Relaxed structures: Pnma Ni2Si(001) on Pnna BiTaO4(010)

3 cells of Ni2Si(001) on 2 of BiTaO4(010), with [100] along [001]; the film is strained by +1.6% and +1.0% in the plane and −0.8% along its normal. The learned potential PET-MAD placed the film on the substrate, for up to three pairs of terminations. DFT then relaxed up to 6 Å on each side of the interface, with the rest of the substrate held and the rest of the film rigid, and the same atoms of each slab alone.

The interface (16 Bi, 48 Ni, 64 O, 24 Si and 16 Ta atoms), relaxed in r2SCAN+rVV10:
168
Lattice="4.963 0 0 0 11.2677 0 0 0 50.4" pbc="T T F"
Bi 3.577 4.12 6.862
Bi 3.577 9.754 6.862
O 4.352 2.3 7.446
O 4.352 7.934 7.446
O 0.301 4.998 7.587
O 0.301 10.632 7.587
O 2.445 0.697 8.693
O 2.577 3.676 8.67
O 2.445 6.33 8.693
O 2.577 9.309 8.67
Ta 3.711 1.939 9.246
Ta 3.711 7.573 9.246
Ta 1.134 4.866 9.33
Ta 1.134 10.5 9.33
O 4.94 0.692 10.009
O 0.056 3.455 9.961
O 4.94 6.326 10.009
O 0.056 9.089 9.961
O 2.872 2.343 11.013
O 2.872 7.977 11.013
O 2.021 5.131 11.114
O 2.021 10.764 11.114
Bi 1.36 1.408 12.21
Bi 3.603 4.225 12.21
Bi 1.36 7.042 12.21
Bi 3.603 9.859 12.21
O 2.92 0.492 13.354
O 2.043 3.309 13.354
O 2.92 6.126 13.354
O 2.043 8.943 13.354
O 0.035 2.023 14.504
O 4.928 4.84 14.504
O 0.035 7.657 14.504
O 4.928 10.474 14.504
Ta 3.722 0.765 15.149
Ta 1.241 3.581 15.149
Ta 3.722 6.398 15.149
Ta 1.241 9.215 15.149
O 2.446 2.023 15.794
O 2.517 4.84 15.794
O 2.446 7.657 15.794
O 2.517 10.474 15.794
O 4.525 0.492 16.945
O 0.438 3.309 16.945
O 4.525 6.126 16.945
O 0.438 8.943 16.945
Bi 1.121 1.408 18.088
Bi 3.842 4.225 18.088
Bi 1.121 7.042 18.088
Bi 3.842 9.859 18.088
O 4.525 2.325 19.231
O 0.438 5.142 19.231
O 4.525 7.959 19.231
O 0.438 10.776 19.231
O 2.446 0.793 20.382
O 2.517 3.61 20.382
O 2.446 6.427 20.382
O 2.517 9.244 20.382
Ta 3.722 2.052 21.027
Ta 1.241 4.869 21.027
Ta 3.722 7.686 21.027
Ta 1.241 10.503 21.027
O 0.035 0.793 21.672
O 4.928 3.61 21.672
O 0.035 6.427 21.672
O 4.928 9.244 21.672
O 2.92 2.325 22.823
O 2.043 5.142 22.823
O 2.92 7.959 22.823
O 2.043 10.776 22.823
Bi 1.36 1.408 23.966
Bi 3.603 4.225 23.966
Bi 1.36 7.042 23.966
Bi 3.603 9.859 23.966
O 2.981 0.522 25.013
O 2.989 6.148 25.141
O 1.964 8.969 25.066
O 2.048 3.364 25.174
O 4.751 10.253 26.165
O 0.246 1.87 26.255
O 0.173 7.455 26.346
O 4.843 4.613 26.41
Ta 3.881 0.681 26.809
Ta 1.188 9.136 26.841
Ta 3.832 6.156 26.931
Ta 1.359 3.439 27.087
O 2.289 10.564 27.323
O 2.646 2.044 27.447
O 2.633 7.744 27.422
O 2.389 4.915 27.587
O 4.35 0.367 28.607
O 4.618 6.148 28.838
O 0.402 9.119 28.835
O 0.542 3.041 28.916
Bi 2.282 0.42 29.478
Bi 2.3 7.752 29.592
Si 4.949 2.601 30.388
Si 4.892 9.604 30.376
Si 4.725 5.959 30.471
Ni 2.824 9.725 31.144
Ni 2.876 2.271 31.208
Ni 2.607 5.946 31.295
Ni 4.524 0.364 31.584
Ni 4.323 4.205 31.822
Ni 4.438 7.812 31.797
Si 2.005 4.07 32.288
Si 2.289 0.367 32.382
Si 2.168 7.869 32.472
Ni 0.815 2.192 32.688
Ni 0.846 9.779 32.71
Ni 0.793 5.983 32.91
Ni 3.35 2.249 33.624
Ni 3.347 9.722 33.605
Ni 3.331 5.985 33.652
Si 4.644 0.349 33.992
Si 4.634 4.104 34.129
Si 4.637 7.861 34.124
Ni 1.915 0.349 34.569
Ni 1.907 4.094 34.555
Ni 1.902 7.857 34.638
Ni 0.244 2.205 35.346
Ni 0.237 9.757 35.343
Ni 0.234 5.975 35.397
Si 2.499 2.22 35.777
Si 2.494 5.961 35.788
Si 2.508 9.748 35.775
Ni 3.775 0.341 36.39
Ni 3.775 4.097 36.39
Ni 3.775 7.853 36.39
Ni 1.294 0.343 37.001
Ni 1.294 4.098 37.001
Ni 1.294 7.854 37.001
Si 0.055 2.226 37.648
Si 0.055 5.982 37.648
Si 0.055 9.738 37.648
Ni 2.726 2.209 38.014
Ni 2.726 5.965 38.014
Ni 2.726 9.721 38.014
Ni 4.396 0.343 38.838
Ni 4.396 4.099 38.838
Ni 4.396 7.855 38.838
Si 2.104 0.334 39.186
Si 2.104 4.09 39.186
Si 2.104 7.846 39.186
Ni 0.839 2.216 39.862
Ni 0.839 5.972 39.862
Ni 0.839 9.728 39.862
Ni 3.323 2.215 40.47
Ni 3.323 5.971 40.47
Ni 3.323 9.727 40.47
Si 4.588 0.336 41.099
Si 4.588 4.092 41.099
Si 4.588 7.848 41.099
Ni 1.886 0.337 41.392
Ni 1.886 4.093 41.392
Ni 1.886 7.849 41.392
Ni 0.174 2.214 42.342
Ni 0.174 5.97 42.342
Ni 0.174 9.726 42.342
Si 2.438 2.213 42.861
Si 2.438 5.969 42.861
Si 2.438 9.725 42.861
Ni 3.709 0.336 43.159
Ni 3.709 4.092 43.159
Ni 3.709 7.848 43.159
Ni 1.197 0.335 43.619
Ni 1.197 4.091 43.619
Ni 1.197 7.847 43.619

The strained slab of Pnma Ni2Si(001) alone (48 Ni and 24 Si atoms), relaxed in r2SCAN+rVV10:
72
Lattice="4.963 0 0 0 11.2677 0 0 0 25.92" pbc="T T F"
Si 4.874 2.188 6.551
Si 4.874 5.944 6.551
Si 4.874 9.7 6.55
Ni 2.464 2.188 6.872
Ni 2.464 5.944 6.872
Ni 2.464 9.7 6.872
Ni 4.11 0.311 7.611
Ni 4.11 4.066 7.611
Ni 4.111 7.822 7.611
Si 1.814 0.31 7.937
Si 1.814 4.066 7.937
Si 1.814 7.822 7.937
Ni 0.657 2.188 8.685
Ni 0.657 5.944 8.684
Ni 0.657 9.7 8.684
Ni 3.158 2.188 9.278
Ni 3.158 5.944 9.278
Ni 3.158 9.7 9.278
Si 4.407 0.31 9.889
Si 4.407 4.066 9.889
Si 4.407 7.822 9.889
Ni 1.733 0.31 10.238
Ni 1.733 4.066 10.238
Ni 1.733 7.822 10.238
Ni 0.026 2.188 11.112
Ni 0.026 5.944 11.112
Ni 0.026 9.7 11.112
Si 2.298 2.188 11.457
Si 2.298 5.944 11.457
Si 2.298 9.7 11.457
Ni 3.549 0.309 12.101
Ni 3.549 4.065 12.101
Ni 3.549 7.821 12.101
Ni 1.069 0.31 12.712
Ni 1.069 4.066 12.712
Ni 1.069 7.822 12.712
Si 4.793 2.194 13.359
Si 4.793 5.95 13.359
Si 4.793 9.706 13.359
Ni 2.501 2.177 13.726
Ni 2.501 5.933 13.726
Ni 2.501 9.689 13.726
Ni 4.17 0.311 14.549
Ni 4.17 4.067 14.549
Ni 4.17 7.823 14.549
Si 1.878 0.302 14.897
Si 1.878 4.057 14.897
Si 1.878 7.813 14.897
Ni 0.613 2.184 15.573
Ni 0.613 5.94 15.573
Ni 0.613 9.696 15.573
Ni 3.098 2.183 16.182
Ni 3.098 5.939 16.182
Ni 3.098 9.694 16.182
Si 4.362 0.304 16.81
Si 4.362 4.06 16.81
Si 4.362 7.816 16.81
Ni 1.66 0.305 17.103
Ni 1.66 4.061 17.103
Ni 1.66 7.816 17.103
Ni 4.912 2.182 18.054
Ni 4.912 5.937 18.054
Ni 4.912 9.693 18.054
Si 2.212 2.181 18.572
Si 2.212 5.937 18.572
Si 2.212 9.693 18.572
Ni 3.484 0.304 18.871
Ni 3.484 4.06 18.871
Ni 3.484 7.816 18.871
Ni 0.971 0.303 19.331
Ni 0.971 4.059 19.331
Ni 0.971 7.815 19.331

The interface (16 Bi, 48 Ni, 64 O, 24 Si and 16 Ta atoms), relaxed in r2SCAN+rVV10:
168
Lattice="4.963 0 0 0 11.2677 0 0 0 50.4" pbc="T T F"
Bi 3.577 4.12 6.843
Bi 3.577 9.754 6.843
O 4.352 2.3 7.427
O 4.352 7.934 7.427
O 0.301 4.998 7.569
O 0.301 10.632 7.569
O 2.445 0.697 8.675
O 2.577 3.676 8.651
O 2.445 6.33 8.675
O 2.577 9.309 8.651
Ta 3.711 1.939 9.228
Ta 3.711 7.573 9.228
Ta 1.134 4.866 9.311
Ta 1.134 10.5 9.311
O 0.056 3.455 9.942
O 0.056 9.089 9.942
O 4.94 0.692 9.99
O 4.94 6.326 9.99
O 2.872 2.343 10.995
O 2.872 7.977 10.995
O 2.021 5.131 11.095
O 2.021 10.764 11.095
Bi 1.36 1.408 12.192
Bi 3.603 4.225 12.192
Bi 1.36 7.042 12.192
Bi 3.603 9.859 12.192
O 2.92 0.492 13.335
O 2.043 3.309 13.335
O 2.92 6.126 13.335
O 2.043 8.943 13.335
O 0.035 2.023 14.486
O 4.928 4.84 14.486
O 0.035 7.657 14.486
O 4.928 10.474 14.486
Ta 3.722 0.765 15.131
Ta 1.241 3.581 15.131
Ta 3.722 6.398 15.131
Ta 1.241 9.215 15.131
O 2.446 2.023 15.776
O 2.517 4.84 15.776
O 2.446 7.657 15.776
O 2.517 10.474 15.776
O 4.525 0.492 16.926
O 0.438 3.309 16.926
O 4.525 6.126 16.926
O 0.438 8.943 16.926
Bi 1.121 1.408 18.07
Bi 3.842 4.225 18.07
Bi 1.121 7.042 18.07
Bi 3.842 9.859 18.07
O 4.525 2.325 19.213
O 0.438 5.142 19.213
O 4.525 7.959 19.213
O 0.438 10.776 19.213
O 2.446 0.793 20.364
O 2.517 3.61 20.364
O 2.446 6.427 20.364
O 2.517 9.244 20.364
Ta 3.722 2.052 21.009
Ta 1.241 4.869 21.009
Ta 3.722 7.686 21.009
Ta 1.241 10.503 21.009
O 0.035 0.793 21.654
O 4.928 3.61 21.654
O 0.035 6.427 21.654
O 4.928 9.244 21.654
O 2.92 2.325 22.804
O 2.043 5.142 22.804
O 2.92 7.959 22.804
O 2.043 10.776 22.804
Bi 1.36 1.408 23.948
Bi 3.603 4.225 23.948
Bi 1.36 7.042 23.948
Bi 3.603 9.859 23.948
O 2.999 6.168 25.036
O 2.965 0.515 25.072
O 1.989 3.381 25.09
O 2.015 8.96 25.119
O 0.204 1.829 26.282
O 4.704 4.529 26.267
O 0.256 7.382 26.312
O 4.768 10.23 26.327
Ta 3.851 6.189 26.813
Ta 3.837 0.626 26.895
Ta 1.274 3.43 26.947
Ta 1.256 9.127 26.977
O 2.615 2.102 27.383
O 2.196 5.05 27.422
O 2.671 7.701 27.457
O 2.302 10.591 27.496
O 4.342 0.617 28.737
O 4.373 5.901 28.698
O 0.528 8.655 28.744
O 0.642 3.307 28.838
Bi 1.551 6.622 29.048
Bi 1.877 0.841 29.485
Ni 4.444 8.735 30.425
Si 0.281 3.252 30.466
Ni 4.059 5.226 30.511
Ni 4.22 1.169 30.602
Ni 2.684 3.087 31.387
Si 0.319 10.579 31.43
Si 0.159 6.902 31.599
Ni 2.681 10.602 31.614
Ni 2.552 6.889 31.658
Ni 0.924 4.814 32.231
Ni 0.952 1.389 32.343
Ni 1.086 8.763 32.533
Si 3.425 8.733 32.591
Si 3.229 1.281 32.698
Si 3.197 4.931 32.653
Ni 4.452 3.122 33.434
Ni 4.419 10.642 33.511
Ni 4.33 6.835 33.625
Ni 1.979 3.11 33.959
Ni 1.87 6.803 34.044
Ni 1.931 10.686 34.026
Si 0.703 1.263 34.623
Si 0.679 4.943 34.598
Si 0.671 8.746 34.733
Ni 3.307 8.753 34.947
Ni 3.391 1.247 34.994
Ni 3.358 4.955 34.981
Ni 0.139 3.108 35.863
Ni 0.139 6.83 35.903
Ni 0.136 10.649 35.879
Si 2.819 3.106 36.206
Si 2.819 6.861 36.206
Si 2.819 10.617 36.206
Ni 1.582 1.234 36.852
Ni 1.582 4.989 36.852
Ni 1.582 8.745 36.852
Ni 4.061 1.231 37.465
Ni 4.061 4.987 37.465
Ni 4.061 8.743 37.465
Si 0.335 3.104 38.112
Si 0.335 6.86 38.112
Si 0.335 10.616 38.112
Ni 2.629 3.122 38.477
Ni 2.629 6.878 38.477
Ni 2.629 10.634 38.477
Ni 0.949 1.232 39.3
Ni 0.949 4.988 39.3
Ni 0.949 8.744 39.3
Si 3.238 1.239 39.694
Si 3.238 4.995 39.694
Si 3.238 8.751 39.694
Ni 4.484 3.114 40.319
Ni 4.484 6.87 40.319
Ni 4.484 10.626 40.319
Ni 2.012 3.114 40.878
Ni 2.012 6.87 40.878
Ni 2.012 10.626 40.878
Si 0.736 1.235 41.549
Si 0.736 4.991 41.549
Si 0.736 8.747 41.549
Ni 3.48 1.236 41.987
Ni 3.48 4.992 41.987
Ni 3.48 8.747 41.987
Ni 0.123 3.113 42.763
Ni 0.123 6.869 42.763
Ni 0.123 10.625 42.763
Si 2.748 3.112 43.135
Si 2.748 6.868 43.135
Si 2.748 10.624 43.135
Ni 1.583 1.234 43.593
Ni 1.583 4.99 43.593
Ni 1.583 8.746 43.593

The strained slab of Pnma Ni2Si(001) alone (48 Ni and 24 Si atoms), relaxed in r2SCAN+rVV10:
72
Lattice="4.963 0 0 0 11.2677 0 0 0 25.92" pbc="T T F"
Ni 4.003 1.257 6.529
Ni 4.004 5.013 6.529
Ni 4.004 8.768 6.529
Si 0.229 3.135 6.959
Si 0.23 6.89 6.959
Si 0.229 10.646 6.959
Ni 2.541 3.134 7.364
Ni 2.542 6.89 7.364
Ni 2.541 10.646 7.364
Ni 0.94 1.256 8.134
Ni 0.94 5.012 8.135
Ni 0.94 8.768 8.135
Si 3.156 1.256 8.565
Si 3.157 5.012 8.565
Si 3.157 8.768 8.565
Ni 4.445 3.134 9.217
Ni 4.445 6.89 9.217
Ni 4.445 10.646 9.217
Ni 1.95 3.133 9.813
Ni 1.95 6.889 9.813
Ni 1.95 10.645 9.813
Si 0.681 1.256 10.42
Si 0.681 5.012 10.42
Si 0.681 8.768 10.42
Ni 3.38 1.255 10.811
Ni 3.38 5.01 10.811
Ni 3.379 8.766 10.811
Ni 0.113 3.135 11.653
Ni 0.113 6.89 11.653
Ni 0.113 10.646 11.653
Si 2.79 3.132 12.005
Si 2.79 6.888 12.005
Si 2.79 10.644 12.005
Ni 1.553 1.26 12.651
Ni 1.553 5.016 12.651
Ni 1.553 8.772 12.651
Ni 4.033 1.258 13.264
Ni 4.033 5.014 13.264
Ni 4.033 8.77 13.264
Si 0.306 3.131 13.91
Si 0.306 6.886 13.91
Si 0.306 10.642 13.91
Ni 2.6 3.149 14.276
Ni 2.6 6.905 14.276
Ni 2.6 10.661 14.276
Ni 0.921 1.259 15.098
Ni 0.921 5.015 15.098
Ni 0.921 8.771 15.098
Si 3.209 1.266 15.493
Si 3.209 5.021 15.493
Si 3.209 8.777 15.493
Ni 4.455 3.141 16.117
Ni 4.455 6.896 16.117
Ni 4.455 10.652 16.117
Ni 1.983 3.141 16.677
Ni 1.983 6.897 16.677
Ni 1.983 10.653 16.677
Si 0.707 1.262 17.348
Si 0.707 5.018 17.348
Si 0.707 8.773 17.348
Ni 3.451 1.262 17.786
Ni 3.451 5.018 17.786
Ni 3.451 8.774 17.786
Ni 0.094 3.14 18.562
Ni 0.094 6.896 18.562
Ni 0.094 10.652 18.562
Si 2.72 3.139 18.933
Si 2.72 6.895 18.933
Si 2.72 10.65 18.933
Ni 1.554 1.261 19.391
Ni 1.554 5.017 19.391
Ni 1.554 8.773 19.391

The interface (16 Bi, 48 Ni, 64 O, 24 Si and 16 Ta atoms), relaxed in r2SCAN+rVV10:
168
Lattice="4.963 0 0 0 11.2677 0 0 0 50.4" pbc="T T F"
Bi 3.577 4.12 6.836
Bi 3.577 9.754 6.836
O 4.352 2.3 7.42
O 4.352 7.934 7.42
O 0.301 4.998 7.562
O 0.301 10.632 7.562
O 2.577 3.676 8.644
O 2.577 9.309 8.644
O 2.445 0.697 8.668
O 2.445 6.33 8.668
Ta 3.711 1.939 9.22
Ta 3.711 7.573 9.22
Ta 1.134 4.866 9.304
Ta 1.134 10.5 9.304
O 0.056 3.455 9.935
O 0.056 9.089 9.935
O 4.94 0.692 9.983
O 4.94 6.326 9.983
O 2.872 2.343 10.988
O 2.872 7.977 10.988
O 2.021 5.131 11.088
O 2.021 10.764 11.088
Bi 1.36 1.408 12.185
Bi 3.603 4.225 12.185
Bi 1.36 7.042 12.185
Bi 3.603 9.859 12.185
O 2.92 0.492 13.328
O 2.043 3.309 13.328
O 2.92 6.126 13.328
O 2.043 8.943 13.328
O 0.035 2.023 14.479
O 4.928 4.84 14.479
O 0.035 7.657 14.479
O 4.928 10.474 14.479
Ta 3.722 0.765 15.124
Ta 1.241 3.581 15.124
Ta 3.722 6.398 15.124
Ta 1.241 9.215 15.124
O 2.446 2.023 15.769
O 2.517 4.84 15.769
O 2.446 7.657 15.769
O 2.517 10.474 15.769
O 4.525 0.492 16.919
O 0.438 3.309 16.919
O 4.525 6.126 16.919
O 0.438 8.943 16.919
Bi 1.121 1.408 18.063
Bi 3.842 4.225 18.063
Bi 1.121 7.042 18.063
Bi 3.842 9.859 18.063
O 4.525 2.325 19.206
O 0.438 5.142 19.206
O 4.525 7.959 19.206
O 0.438 10.776 19.206
O 2.446 0.793 20.357
O 2.517 3.61 20.357
O 2.446 6.427 20.357
O 2.517 9.244 20.357
Ta 3.722 2.052 21.002
Ta 1.241 4.869 21.002
Ta 3.722 7.686 21.002
Ta 1.241 10.503 21.002
O 0.035 0.793 21.647
O 4.928 3.61 21.647
O 0.035 6.427 21.647
O 4.928 9.244 21.647
O 2.92 2.325 22.797
O 2.043 5.142 22.797
O 2.92 7.959 22.797
O 2.043 10.776 22.797
Bi 1.36 1.408 23.941
Bi 3.603 4.225 23.941
Bi 1.36 7.042 23.941
Bi 3.603 9.859 23.941
O 2.974 0.482 25.022
O 1.998 3.378 25.047
O 3.046 6.252 25.058
O 1.983 8.935 25.106
O 0.205 1.808 26.198
O 4.69 10.169 26.239
O 4.682 4.586 26.352
O 0.244 7.346 26.621
Ta 3.782 0.681 26.888
Ta 3.684 6.166 26.856
Ta 1.199 9.178 26.902
Ta 1.212 3.405 26.98
O 2.649 2.108 27.395
O 2.164 5.051 27.408
O 2.219 10.669 27.423
O 2.684 7.747 27.502
O 4.479 0.344 28.605
O 0.557 3.208 28.691
O 0.716 8.896 28.835
O 4.009 5.944 29.141
Bi 1.351 6.835 29.052
Bi 1.467 0.516 29.496
Ni 0.854 2.928 30.438
Ni 1.115 9.393 30.698
Si 3.806 5.594 30.783
Ni 1.198 5.402 31.118
Si 4.004 1.924 31.24
Si 3.809 9.306 31.184
Ni 2.748 3.738 31.834
Ni 2.625 7.421 31.779
Ni 2.7 11.209 31.854
Ni 0.104 7.477 32.217
Ni 0.139 11.248 32.273
Ni 0.137 3.734 32.525
Si 1.433 1.875 32.774
Si 1.43 9.355 32.934
Si 1.436 5.659 33.213
Ni 3.74 5.654 33.349
Ni 3.659 1.829 33.439
Ni 3.725 9.343 33.446
Ni 2.012 3.704 34.237
Ni 2.052 7.545 34.241
Ni 1.981 11.264 34.2
Si 4.241 3.74 34.627
Si 4.354 7.481 34.569
Si 4.295 11.239 34.584
Ni 0.58 1.859 35.189
Ni 0.599 9.378 35.206
Ni 0.561 5.611 35.281
Ni 3.054 5.61 35.849
Ni 3.053 1.841 35.878
Ni 3.064 9.376 35.879
Si 1.825 3.724 36.493
Si 1.825 7.48 36.493
Si 1.825 11.236 36.493
Ni 4.496 3.742 36.859
Ni 4.496 7.497 36.859
Ni 4.496 11.253 36.859
Ni 1.212 1.861 37.692
Ni 1.212 5.617 37.692
Ni 1.212 9.373 37.692
Si 3.883 1.879 38.059
Si 3.883 5.635 38.059
Si 3.883 9.391 38.059
Ni 2.646 3.751 38.705
Ni 2.646 7.507 38.705
Ni 2.646 11.263 38.705
Ni 0.167 3.751 39.274
Ni 0.167 7.507 39.274
Ni 0.167 11.263 39.274
Si 1.369 1.874 39.99
Si 1.369 5.63 39.99
Si 1.369 9.386 39.99
Ni 3.699 1.875 40.309
Ni 3.699 5.63 40.309
Ni 3.699 9.386 40.309
Ni 1.999 3.752 41.127
Ni 1.999 7.508 41.127
Ni 1.999 11.264 41.127
Si 4.351 3.753 41.459
Si 4.351 7.509 41.459
Si 4.351 11.265 41.459
Ni 0.611 1.875 42.32
Ni 0.611 5.631 42.32
Ni 0.611 9.387 42.32
Ni 3.046 1.875 42.699
Ni 3.046 5.631 42.699
Ni 3.046 9.386 42.699
Si 1.831 3.753 43.405
Si 1.831 7.508 43.405
Si 1.831 11.264 43.405
Ni 4.426 3.752 43.611
Ni 4.426 7.508 43.611
Ni 4.426 11.263 43.611

The strained slab of Pnma Ni2Si(001) alone (48 Ni and 24 Si atoms), relaxed in r2SCAN+rVV10:
72
Lattice="4.963 0 0 0 11.2677 0 0 0 25.92" pbc="T T F"
Ni 1.123 1.859 6.607
Ni 1.119 5.613 6.607
Ni 1.121 9.373 6.606
Si 3.745 1.859 6.834
Si 3.739 5.615 6.832
Si 3.74 9.371 6.832
Ni 2.533 3.737 7.499
Ni 2.527 7.493 7.499
Ni 2.532 11.251 7.5
Ni 0.007 3.735 7.913
Ni 0.002 7.493 7.906
Ni 0.006 11.248 7.915
Si 1.298 1.858 8.756
Si 1.298 5.615 8.755
Si 1.299 9.369 8.754
Ni 3.624 1.859 9.113
Ni 3.626 5.615 9.112
Ni 3.626 9.37 9.113
Ni 1.946 3.736 9.91
Ni 1.948 7.492 9.912
Ni 1.945 11.247 9.911
Si 4.253 3.737 10.258
Si 4.256 7.492 10.257
Si 4.252 11.249 10.258
Ni 0.506 1.86 10.926
Ni 0.506 5.616 10.925
Ni 0.506 9.371 10.925
Ni 2.988 1.856 11.553
Ni 2.989 5.612 11.553
Ni 2.989 9.368 11.553
Si 1.756 3.73 12.178
Si 1.756 7.486 12.178
Si 1.756 11.241 12.178
Ni 4.427 3.747 12.545
Ni 4.427 7.503 12.545
Ni 4.427 11.258 12.545
Ni 1.144 1.866 13.378
Ni 1.144 5.622 13.378
Ni 1.144 9.378 13.378
Si 3.814 1.884 13.744
Si 3.814 5.64 13.744
Si 3.814 9.396 13.744
Ni 2.577 0 14.39
Ni 2.577 3.756 14.39
Ni 2.577 7.512 14.39
Ni 0.099 0 14.959
Ni 0.099 3.756 14.959
Ni 0.099 7.512 14.959
Si 1.3 1.879 15.676
Si 1.3 5.635 15.676
Si 1.3 9.391 15.676
Ni 3.631 1.88 15.994
Ni 3.631 5.636 15.994
Ni 3.631 9.392 15.994
Ni 1.931 0.001 16.813
Ni 1.931 3.757 16.813
Ni 1.931 7.513 16.813
Si 4.282 0.002 17.144
Si 4.282 3.758 17.144
Si 4.282 7.514 17.144
Ni 0.542 1.88 18.005
Ni 0.542 5.636 18.005
Ni 0.542 9.392 18.005
Ni 2.977 1.88 18.385
Ni 2.977 5.636 18.385
Ni 2.977 9.392 18.385
Si 1.762 0.002 19.09
Si 1.762 3.758 19.09
Si 1.762 7.514 19.09
Ni 4.357 0.001 19.296
Ni 4.357 3.757 19.296
Ni 4.357 7.513 19.296
